Relaxed structures: BeV2O6

One point defect at a time was put into BeV2O6: O vacancy (site 1 of 3); Be interstitial; V interstitial. The perfect cell has 36 atoms. Its lattice was held, and the atoms relaxed.

BeV2O6 (C2), relaxed in HSE06:
{"group": "C2", "cell": {"a": 9.277, "b": 3.653, "c": 6.361, "beta": 90.46}, "sites": [["Be", "2a", 0, 0.9996, 0], ["O", "4c", 0.0997, 0.7725, 0.8343], ["O", "4c", 0.1131, 0.2282, 0.1484], ["O", "4c", 0.2491, 0.2502, 0.6112], ["V", "4c", 0.2467, 0.7499, 0.6956]]}

A neutral O vacancy (site 1 of 3) in BeV2O6 (C2), 36-atom cell, spin-polarized, relaxed in HSE06:
35
Lattice="0 7.3063 0 0.0518 -3.6532 -6.3605 -9.277 0 -0.0004" pbc="T T T"
Be -4.754 -1.947 -6.268
Be -4.993 2.758 -5.857
O -1.138 -0.703 -5.584
O -3.373 2.732 -5.474
O -5.506 -3.089 -5.421
O -8.136 0.654 -5.411
O -8.369 -2.701 -5.325
O -3.731 -1.086 -5.261
O -0.757 2.677 -5.33
O -5.518 1.351 -5.205
V -2.325 -0.923 -4.474
V -6.859 0.886 -4.389
V -2.119 2.675 -4.441
V -7.023 4.511 -4.386
O -1.892 4.592 -3.954
O -6.619 -0.914 -3.891
O -2.239 0.88 -3.884
O -7.171 2.662 -3.832
O -2.656 -0.957 -2.492
O -2.398 2.747 -2.501
O -6.831 0.884 -2.447
O -7.018 4.534 -2.441
V -2.091 4.588 -2.109
V -6.811 -0.958 -1.945
V -2.416 0.87 -1.94
V -7.022 2.694 -1.911
O -0.782 4.601 -1.176
O -8.431 2.68 -1.095
O -5.428 6.235 -1.086
O -1.081 0.666 -1.025
O -3.724 1.064 -0.998
O -8.094 6.546 -0.935
O -5.772 2.654 -0.828
Be -9.234 3.622 -0.05
Be -9.207 7.296 -0.002

A neutral O vacancy (site 1 of 3) in BeV2O6 (C2), 36-atom cell, spin-polarized, relaxed in PBEsol:
35
Lattice="0 7.2705 0 0.0948 -3.6352 -6.3779 -9.257 0 0.0632" pbc="T T T"
Be -4.697 -1.916 -6.256
Be -9.091 3.609 -6.307
Be -4.886 2.714 -5.854
O -1.123 -0.707 -5.625
O -3.289 2.729 -5.494
O -5.457 -3.09 -5.385
O -8.082 0.622 -5.413
O -8.275 -2.648 -5.3
O -0.635 2.669 -5.288
O -3.739 -1.072 -5.23
O -5.433 1.347 -5.178
V -2.293 -0.915 -4.465
V -6.801 0.86 -4.379
V -2.04 2.668 -4.418
V -6.926 4.485 -4.361
O -6.555 -0.954 -3.874
O -2.163 0.875 -3.862
O -1.835 4.583 -3.933
O -7.127 2.676 -3.829
O -2.695 -0.945 -2.458
O -2.366 2.744 -2.478
O -6.845 0.865 -2.437
O -7.013 4.507 -2.41
V -2.102 4.593 -2.093
V -6.787 -0.965 -1.901
V -2.412 0.872 -1.918
V -7.043 2.667 -1.883
O -8.485 2.651 -1.092
O -0.776 4.63 -1.141
O -5.373 6.202 -1.055
O -1.069 0.645 -0.983
O -3.746 1.086 -0.966
O -5.818 2.63 -0.752
O -8.048 6.508 -0.841
Be -0.002 3.602 -0.081

A neutral O vacancy (site 1 of 3) in BeV2O6 (C2), 36-atom cell, spin-polarized, relaxed in r2SCAN:
35
Lattice="0 7.3116 0 0.169 -3.6558 -6.2974 -9.1625 0 0.1714" pbc="T T T"
Be -4.615 -1.95 -6.132
Be -8.917 3.633 -6.099
Be -4.729 2.734 -5.679
O -0.978 -0.706 -5.506
O -3.093 2.74 -5.48
O -7.824 0.616 -5.328
O -8.132 -2.614 -5.171
O -3.59 -1.047 -5.214
O -5.262 4.19 -5.235
O -0.483 2.681 -5.123
O -5.19 1.357 -4.947
V -2.186 -0.911 -4.396
V -1.92 2.687 -4.33
V -6.597 0.853 -4.231
V -6.791 4.516 -4.227
O -2.064 0.887 -3.793
O -1.76 4.62 -3.846
O -6.346 -0.94 -3.721
O -6.966 2.666 -3.712
O -2.705 -0.94 -2.437
O -2.368 2.767 -2.417
O -6.786 0.858 -2.3
O -6.994 4.536 -2.293
V -2.131 4.628 -2.019
V -2.432 0.873 -1.875
V -6.719 -0.994 -1.784
V -7.019 2.671 -1.795
O -8.502 2.663 -1.079
O -0.824 4.697 -1.066
O -3.804 1.092 -1
O -1.136 0.632 -0.893
O -5.314 6.174 -0.942
O -7.988 6.545 -0.734
O -5.837 2.66 -0.623
Be -9.133 3.61 0.074

A neutral Be interstitial in BeV2O6 (C2), 36-atom cell, spin-polarized, relaxed in HSE06:
37
Lattice="0 7.3063 0 0.0518 -3.6532 -6.3605 -9.277 0 -0.0004" pbc="T T T"
Be -4.582 -1.822 -6.343
Be -0.331 -2.576 -5.864
O -0.944 -1.163 -5.566
O -8.068 -2.603 -5.411
O -5.7 1.113 -5.43
O -3.435 2.529 -5.399
O -5.416 -2.781 -5.289
O -3.766 -0.872 -5.31
O -8.355 0.707 -5.262
O -0.766 3.107 -5.309
V -2.4 -0.921 -4.427
V -6.976 0.901 -4.423
V -2.165 2.735 -4.398
V -6.785 4.559 -4.408
O -6.708 -0.901 -3.879
O -1.983 0.96 -3.933
O -7.026 2.747 -3.887
O -2.423 4.499 -3.868
O -2.471 -0.833 -2.5
O -7.081 0.903 -2.479
O -6.749 4.559 -2.476
O -2.053 2.696 -2.427
V -2.203 0.913 -1.956
V -6.832 -0.903 -1.948
V -7.017 2.748 -1.943
V -2.447 4.579 -1.942
O -8.409 2.948 -1.123
O -3.827 4.542 -1.076
O -0.816 0.549 -1.037
O -3.48 1.118 -0.958
O -8.13 6.255 -0.961
O -5.48 6.448 -1.045
O -5.752 2.531 -0.926
O -1.006 4.814 -0.791
Be -0.382 6.221 -0.478
Be -0.174 3.649 -0.006
Be -4.639 5.468 -0.018

A neutral Be interstitial in BeV2O6 (C2), 36-atom cell, spin-polarized, relaxed in PBEsol:
37
Lattice="0 7.2705 0 0.0948 -3.6352 -6.3779 -9.257 0 0.0632" pbc="T T T"
Be -4.5 -1.816 -6.306
Be -0.281 -2.616 -5.853
O -0.91 -1.174 -5.586
O -5.682 1.089 -5.451
O -7.969 -2.57 -5.421
O -3.432 2.471 -5.377
O -3.665 -0.798 -5.319
O -0.691 3.119 -5.328
O -5.289 -2.75 -5.216
O -8.351 0.704 -5.23
V -2.297 -0.885 -4.417
V -6.943 0.898 -4.396
V -2.135 2.687 -4.382
V -6.703 4.546 -4.369
O -1.829 0.888 -3.974
O -6.964 2.736 -3.855
O -2.319 4.549 -3.869
O -6.649 -0.883 -3.838
O -2.558 -0.835 -2.5
O -7.098 0.903 -2.431
O -2.189 2.693 -2.45
O -6.71 4.543 -2.424
V -6.816 -0.888 -1.894
V -2.208 0.886 -1.923
V -7 2.736 -1.896
V -2.446 4.559 -1.95
O -0.776 0.549 -1.062
O -8.424 2.952 -1.085
O -3.857 4.515 -1.104
O -5.445 6.457 -0.988
O -3.457 1.096 -0.855
O -5.737 2.507 -0.854
O -8.111 6.197 -0.88
O -1.04 4.788 -0.807
Be -0.37 6.184 -0.424
Be -0.171 3.617 -0.023
Be -4.641 5.433 0.011

A neutral Be interstitial in BeV2O6 (C2), 36-atom cell, spin-polarized, relaxed in r2SCAN:
37
Lattice="0 7.3116 0 0.169 -3.6558 -6.2974 -9.1625 0 0.1714" pbc="T T T"
Be -4.396 -1.837 -6.157
Be -0.165 -2.598 -5.779
O -0.803 -1.19 -5.505
O -7.753 -2.573 -5.313
O -5.519 1.119 -5.305
O -3.241 2.482 -5.333
O -3.603 -0.768 -5.231
O -0.549 3.135 -5.185
O -8.174 0.691 -5.096
O -5.093 -2.801 -5.024
V -2.236 -0.902 -4.346
V -6.782 0.891 -4.264
V -1.983 2.702 -4.299
V -6.528 4.564 -4.224
O -1.725 0.934 -3.86
O -2.261 4.536 -3.81
O -6.456 -0.885 -3.714
O -6.815 2.748 -3.734
O -2.548 -0.808 -2.44
O -2.115 2.695 -2.363
O -7.073 0.899 -2.321
O -6.648 4.573 -2.296
V -2.185 0.896 -1.868
V -2.471 4.591 -1.909
V -6.743 -0.886 -1.786
V -6.969 2.747 -1.798
O -3.903 4.52 -1.104
O -0.768 0.52 -1.003
O -8.416 2.976 -1.047
O -5.376 6.539 -0.894
O -3.432 1.117 -0.807
O -8.023 6.218 -0.76
O -5.748 2.498 -0.722
O -1.064 4.837 -0.739
Be -0.363 6.21 -0.409
Be -0.212 3.632 -0.038
Be -4.582 5.455 0.043

A neutral V interstitial in BeV2O6 (C2), 36-atom cell, spin-polarized, relaxed in HSE06:
37
Lattice="0 7.3063 0 0.0518 -3.6532 -6.3605 -9.277 0 -0.0004" pbc="T T T"
Be -4.739 1.852 -6.321
V -0.005 2.69 -6.23
O -8.207 -3.115 -5.662
O -8.231 1.193 -5.591
O -3.318 -1.011 -5.543
O -5.551 0.764 -5.353
O -5.409 -2.516 -5.312
O -0.669 -0.953 -5.299
O -3.925 2.634 -5.168
O -1.069 2.775 -4.969
V -6.901 0.832 -4.48
V -6.791 4.499 -4.507
V -2.141 -0.927 -4.421
V -2.657 2.73 -4.152
O -7.216 -0.895 -4.133
O -6.846 2.636 -3.939
O -2.395 0.825 -3.836
O -2.449 4.637 -3.779
O -6.72 0.79 -2.576
O -6.788 4.582 -2.6
O -2.036 -0.866 -2.43
O -2.356 2.665 -2.255
V -6.96 -0.96 -2.095
V -6.805 2.696 -2.014
V -2.294 0.844 -1.864
V -2.392 4.654 -1.848
O -8.504 -0.911 -1.601
O -5.446 2.622 -1.115
O -3.67 0.759 -1.006
O -3.785 4.861 -1.027
O -8.356 2.717 -0.92
O -0.989 0.765 -0.757
O -5.954 6.262 -0.795
O -0.948 4.755 -0.719
Be -4.523 1.818 -0.051
Be -9.187 3.784 -0.087
Be -9.102 1.631 -0.04

A neutral V interstitial in BeV2O6 (C2), 36-atom cell, spin-polarized, relaxed in r2SCAN:
37
Lattice="0 7.3116 0 0.169 -3.6558 -6.2974 -9.1625 0 0.1714" pbc="T T T"
V 0.159 2.717 -6.193
O -7.901 -3.059 -5.531
O -3.141 -0.997 -5.514
O -7.905 1.164 -5.501
O -3.398 2.637 -5.346
O -0.481 -0.939 -5.193
O -5.179 0.855 -5.079
O -5.074 -2.617 -5.008
O -0.671 2.751 -4.655
V -1.998 -0.92 -4.341
V -6.627 0.857 -4.313
V -6.551 4.5 -4.307
V -2.303 2.734 -4.12
O -6.917 -0.915 -3.98
O -2.229 0.836 -3.766
O -6.653 2.663 -3.768
O -2.263 4.621 -3.738
O -6.708 0.83 -2.397
O -6.756 4.569 -2.411
O -2.135 -0.885 -2.343
O -2.301 2.675 -2.208
V -6.911 -0.948 -1.947
V -2.34 0.838 -1.791
V -6.837 2.708 -1.836
V -2.414 4.627 -1.805
O -8.505 -0.92 -1.506
O -3.904 4.756 -1.129
O -3.797 0.812 -1.04
O -8.438 2.721 -0.855
O -5.58 2.631 -0.786
O -1.102 0.708 -0.583
O -1.07 4.787 -0.586
O -5.906 6.293 -0.623
Be -9.056 1.649 0.145
Be -4.513 1.786 0.076
Be -9.126 3.799 0.099
Be -4.684 5.493 0.079
